Relaxed surfaces of Pt2Sb3Te (P-3m1)

Miller indices refer to the conventional cell with roughly a = 7.9 Å, c = 5.4 Å. A slab's termination, or an adsorbate's site, needn't be the most stable one. Unless it was free, the lattice is the bulk crystal's, which may come from another functional.

A (0001) slab with O added as an adsorbate (1 O, 8 Pt, 12 Sb and 4 Te atoms), relaxed in RPBE with the first 12 atoms held:
25
Lattice="7.9608 0 0 -3.9804 6.8943 0 0 0 22.4066" pbc="T T F"
Sb 0 2.342 5.766
Sb -1.952 5.723 5.766
Sb 1.952 5.723 5.766
Te 3.98 2.298 5.885
Pt 0 0 7.1
Pt -1.986 3.45 7.265
Pt 1.986 3.45 7.265
Pt 0 6.889 7.265
Te 0 4.596 8.607
Sb 1.908 1.101 8.676
Sb 6.053 1.101 8.676
Sb 3.98 4.691 8.676
Sb 0 2.162 11.246
Sb -2.117 5.7 11.259
Sb 2.117 5.7 11.259
Te 3.98 2.28 11.398
Pt 0 6.792 12.497
Pt 1.966 3.388 12.757
Pt 5.995 3.388 12.757
Pt 3.98 6.858 12.815
Te 0 4.681 14.038
Sb 3.98 4.535 14.171
Sb 1.631 1.292 14.5
Sb 6.33 1.292 14.5
O 0 1.893 15.589

A (0001) slab with O added as an adsorbate (1 O, 8 Pt, 12 Sb and 4 Te atoms), relaxed in RPBE with the first 12 atoms held:
25
Lattice="7.9608 0 0 -3.9804 6.8943 0 0 0 22.4066" pbc="T T F"
Sb 0 2.342 5.766
Sb -1.952 5.723 5.766
Sb 1.952 5.723 5.766
Te 3.98 2.298 5.885
Pt 0 0 7.1
Pt -1.986 3.45 7.265
Pt 1.986 3.45 7.265
Pt 0 6.889 7.265
Te 0 4.596 8.607
Sb 1.908 1.101 8.676
Sb 6.053 1.101 8.676
Sb 3.98 4.691 8.676
Sb 0.082 2.165 11.179
Sb -1.982 5.741 11.213
Sb 2.146 5.741 11.179
Te 4.039 2.264 11.297
Pt 2.05 3.413 12.646
Pt -1.921 3.423 12.659
Pt 0.056 6.846 12.659
Pt -3.872 6.832 12.754
Te 0.07 4.556 14.046
Sb 2.088 1.126 14.133
Sb 6.044 1.107 14.111
Sb 4.049 4.523 14.133
O 5.928 1.174 15.962

A (0001) slab (8 Pt, 12 Sb and 4 Te atoms), relaxed in RPBE with the first 12 atoms held:
24
Lattice="7.9608 0 0 -3.9804 6.8943 0 0 0 22.4066" pbc="T T F"
Sb 0 2.342 5.766
Sb -1.952 5.723 5.766
Sb 1.952 5.723 5.766
Te 3.98 2.298 5.885
Pt 0 0 7.1
Pt -1.986 3.45 7.265
Pt 1.986 3.45 7.265
Pt 0 6.889 7.265
Te 0 4.596 8.607
Sb 1.908 1.101 8.676
Sb 6.053 1.101 8.676
Sb 3.98 4.691 8.676
Sb 0 2.203 11.195
Sb -2.07 5.789 11.196
Sb 2.07 5.789 11.196
Te 3.98 2.295 11.269
Pt 3.98 0.005 12.619
Pt 1.995 3.442 12.617
Pt 5.965 3.442 12.617
Pt 3.98 6.892 12.753
Te 0 4.594 13.997
Sb 2.02 1.164 14.106
Sb 5.941 1.164 14.106
Sb 3.98 4.56 14.105
